Relaxed crystal structures

SmIO5 (C2/c), relaxed in r2SCAN+rVV10:
{"group": "C2/c", "cell": {"a": 8.952, "b": 6.461, "c": 7.606, "beta": 115.27}, "sites": [["Sm", "4e", 0, 0.4597, 0.25], ["I", "4a", 0, 0, 0], ["O", "4e", 0, 0.0793, 0.25], ["O", "8f", 0.0113, 0.2843, 0.9721], ["O", "8f", 0.2222, 0.0159, 0.6145]]}

Sm2Ti2O5S2 (I4/mmm), relaxed in r2SCAN+rVV10:
{"group": "I4/mmm", "cell": {"a": 3.81, "c": 23.065}, "sites": [["Sm", "4e", 0, 0, 0.3342], ["Ti", "4e", 0, 0, 0.0777], ["O", "2a", 0, 0, 0], ["O", "8g", 0, 0.5, 0.0972], ["S", "4e", 0, 0, 0.204]]}

Sm3BiO6 (R-3), relaxed in r2SCAN+rVV10:
{"group": "R-3", "cell": {"a": 9.906, "c": 11.647}, "sites": [["Sm", "18f", 0.0386, 0.265, 0.2097], ["Bi", "3a", 0, 0, 0], ["Bi", "3b", 0, 0, 0.5], ["O", "18f", 0.0243, 0.2224, 0.4033], ["O", "18f", 0.0282, 0.1881, 0.8657]]}

Sm3BiO6 (Ia-3), relaxed in r2SCAN+rVV10:
{"group": "Ia-3", "cell": {"a": 10.957}, "sites": [["Bi", "8b", 0.25, 0.25, 0.25], ["Sm", "24d", 0.9687, 0, 0.25], ["O", "48e", 0.3927, 0.1489, 0.38]]}

SmNbO4 (C2/c), relaxed in r2SCAN+rVV10:
{"group": "C2/c", "cell": {"a": 7.165, "b": 11.157, "c": 5.131, "beta": 131.33}, "sites": [["Sm", "4e", 0, 0.129, 0.25], ["Nb", "4e", 0, 0.6059, 0.25], ["O", "8f", 0.1552, 0.2912, 0.6612], ["O", "8f", 0.2424, 0.4678, 0.1961]]}
